Relaxed structures: Ru2PtAl3

In Ru2PtAl3, every Ru atom was replaced by Co, Ni or Ir. Each began in the structure of Ru2PtAl3, and the atoms and the lattice relaxed within its symmetry.

Ru2PtAl3 (Cmmm), relaxed in PBEsol:
{"group": "Cmmm", "cell": {"a": 4.179, "b": 12.573, "c": 3.059}, "sites": [["Al", "2c", 0, 0.5, 0.5], ["Al", "4j", 0, 0.1731, 0.5], ["Pt", "2a", 0, 0, 0], ["Ru", "4i", 0, 0.3374, 0]]}

Ru2PtAl3 (Cmmm), relaxed in r2SCAN+rVV10:
{"group": "Cmmm", "cell": {"a": 4.179, "b": 12.573, "c": 3.056}, "sites": [["Al", "2c", 0, 0.5, 0.5], ["Al", "4j", 0, 0.1731, 0.5], ["Pt", "2a", 0, 0, 0], ["Ru", "4i", 0, 0.3374, 0]]}

Ru2PtAl3 (Cmmm), relaxed in HSE06:
{"group": "Cmmm", "cell": {"a": 4.17, "b": 12.561, "c": 3.06}, "sites": [["Al", "2c", 0, 0.5, 0.5], ["Al", "4j", 0, 0.1741, 0.5], ["Pt", "2a", 0, 0, 0], ["Ru", "4i", 0, 0.3379, 0]]}

Ru2PtAl3 (Cmmm), relaxed in HISS:
{"group": "Cmmm", "cell": {"a": 4.157, "b": 12.521, "c": 3.047}, "sites": [["Al", "2c", 0, 0.5, 0.5], ["Al", "4j", 0, 0.1743, 0.5], ["Pt", "2a", 0, 0, 0], ["Ru", "4i", 0, 0.3377, 0]]}

Co2PtAl3 (Cmmm), relaxed in PBEsol:
{"group": "Cmmm", "cell": {"a": 3.974, "b": 11.855, "c": 3.143}, "sites": [["Al", "2c", 0, 0.5, 0.5], ["Al", "4j", 0, 0.1751, 0.5], ["Co", "4i", 0, 0.3342, 0], ["Pt", "2a", 0, 0, 0]]}

Co2PtAl3 (Cmmm), relaxed in r2SCAN+rVV10:
{"group": "Cmmm", "cell": {"a": 3.971, "b": 11.856, "c": 3.134}, "sites": [["Al", "2c", 0, 0.5, 0.5], ["Al", "4j", 0, 0.1749, 0.5], ["Co", "4i", 0, 0.3339, 0], ["Pt", "2a", 0, 0, 0]]}

Co2PtAl3 (Cmmm), relaxed in HSE06:
{"group": "Cmmm", "cell": {"a": 3.967, "b": 11.825, "c": 3.139}, "sites": [["Al", "2c", 0, 0.5, 0.5], ["Al", "4j", 0, 0.175, 0.5], ["Co", "4i", 0, 0.3337, 0], ["Pt", "2a", 0, 0, 0]]}

Co2PtAl3 (Cmmm), relaxed in HISS:
{"group": "Cmmm", "cell": {"a": 3.958, "b": 11.798, "c": 3.112}, "sites": [["Al", "2c", 0, 0.5, 0.5], ["Al", "4j", 0, 0.1751, 0.5], ["Co", "4i", 0, 0.3337, 0], ["Pt", "2a", 0, 0, 0]]}

Ni2PtAl3 (Cmmm), relaxed in r2SCAN:
{"group": "Cmmm", "cell": {"a": 4.134, "b": 12.346, "c": 2.986}, "sites": [["Al", "2c", 0, 0.5, 0.5], ["Al", "4j", 0, 0.1751, 0.5], ["Ni", "4i", 0, 0.3362, 0], ["Pt", "2a", 0, 0, 0]]}

Ni2PtAl3 (Cmmm), relaxed in PBEsol:
{"group": "Cmmm", "cell": {"a": 4.133, "b": 12.338, "c": 2.98}, "sites": [["Al", "2c", 0, 0.5, 0.5], ["Al", "4j", 0, 0.1753, 0.5], ["Ni", "4i", 0, 0.3367, 0], ["Pt", "2a", 0, 0, 0]]}

Ni2PtAl3 (Cmmm), relaxed in r2SCAN+rVV10:
{"group": "Cmmm", "cell": {"a": 4.125, "b": 12.318, "c": 2.979}, "sites": [["Al", "2c", 0, 0.5, 0.5], ["Al", "4j", 0, 0.1752, 0.5], ["Ni", "4i", 0, 0.3363, 0], ["Pt", "2a", 0, 0, 0]]}

Ni2PtAl3 (Cmmm), relaxed in HSE06:
{"group": "Cmmm", "cell": {"a": 4.162, "b": 12.442, "c": 2.942}, "sites": [["Al", "2c", 0, 0.5, 0.5], ["Al", "4j", 0, 0.1756, 0.5], ["Ni", "4i", 0, 0.3374, 0], ["Pt", "2a", 0, 0, 0]]}

Ni2PtAl3 (Cmmm), relaxed in HISS:
{"group": "Cmmm", "cell": {"a": 4.151, "b": 12.414, "c": 2.925}, "sites": [["Al", "2c", 0, 0.5, 0.5], ["Al", "4j", 0, 0.1758, 0.5], ["Ni", "4i", 0, 0.3379, 0], ["Pt", "2a", 0, 0, 0]]}

Ir2PtAl3 (Cmmm), relaxed in PBEsol:
{"group": "Cmmm", "cell": {"a": 4.051, "b": 12.16, "c": 3.339}, "sites": [["Al", "2c", 0, 0.5, 0.5], ["Al", "4j", 0, 0.17, 0.5], ["Ir", "4i", 0, 0.3348, 0], ["Pt", "2a", 0, 0, 0]]}

Ir2PtAl3 (Cmmm), relaxed in r2SCAN+rVV10:
{"group": "Cmmm", "cell": {"a": 4.054, "b": 12.172, "c": 3.326}, "sites": [["Al", "2c", 0, 0.5, 0.5], ["Al", "4j", 0, 0.1701, 0.5], ["Ir", "4i", 0, 0.3348, 0], ["Pt", "2a", 0, 0, 0]]}

Ir2PtAl3 (Cmmm), relaxed in HSE06:
{"group": "Cmmm", "cell": {"a": 4.053, "b": 12.177, "c": 3.328}, "sites": [["Al", "2c", 0, 0.5, 0.5], ["Al", "4j", 0, 0.1707, 0.5], ["Ir", "4i", 0, 0.3349, 0], ["Pt", "2a", 0, 0, 0]]}

Ir2PtAl3 (Cmmm), relaxed in HISS:
{"group": "Cmmm", "cell": {"a": 4.045, "b": 12.149, "c": 3.307}, "sites": [["Al", "2c", 0, 0.5, 0.5], ["Al", "4j", 0, 0.1707, 0.5], ["Ir", "4i", 0, 0.3349, 0], ["Pt", "2a", 0, 0, 0]]}

Ni2PtAl3 (Cmmm), held on the lattice of Ru2PtAl3, relaxed in r2SCAN:
{"group": "Cmmm", "cell": {"a": 4.188, "b": 12.601, "c": 3.063}, "sites": [["Al", "2c", 0, 0.5, 0.5], ["Al", "4j", 0, 0.1743, 0.5], ["Ni", "4i", 0, 0.3356, 0], ["Pt", "2a", 0, 0, 0]]}

Ni2PtAl3 (Cmmm), held on the lattice of Ru2PtAl3, relaxed in PBEsol:
{"group": "Cmmm", "cell": {"a": 4.179, "b": 12.573, "c": 3.059}, "sites": [["Al", "2c", 0, 0.5, 0.5], ["Al", "4j", 0, 0.1745, 0.5], ["Ni", "4i", 0, 0.3363, 0], ["Pt", "2a", 0, 0, 0]]}

Ni2PtAl3 (Cmmm), held on the lattice of Ru2PtAl3, relaxed in r2SCAN+rVV10:
{"group": "Cmmm", "cell": {"a": 4.179, "b": 12.572, "c": 3.057}, "sites": [["Al", "2c", 0, 0.5, 0.5], ["Al", "4j", 0, 0.1744, 0.5], ["Ni", "4i", 0, 0.3358, 0], ["Pt", "2a", 0, 0, 0]]}

Ni2PtAl3 (Cmmm), held on the lattice of Ru2PtAl3, relaxed in HSE06:
{"group": "Cmmm", "cell": {"a": 4.17, "b": 12.561, "c": 3.06}, "sites": [["Al", "2c", 0, 0.5, 0.5], ["Al", "4j", 0, 0.1745, 0.5], ["Ni", "4i", 0, 0.3369, 0], ["Pt", "2a", 0, 0, 0]]}

Ni2PtAl3 (Cmmm), held on the lattice of Ru2PtAl3, relaxed in HISS:
{"group": "Cmmm", "cell": {"a": 4.158, "b": 12.523, "c": 3.046}, "sites": [["Al", "2c", 0, 0.5, 0.5], ["Al", "4j", 0, 0.1746, 0.5], ["Ni", "4i", 0, 0.3374, 0], ["Pt", "2a", 0, 0, 0]]}
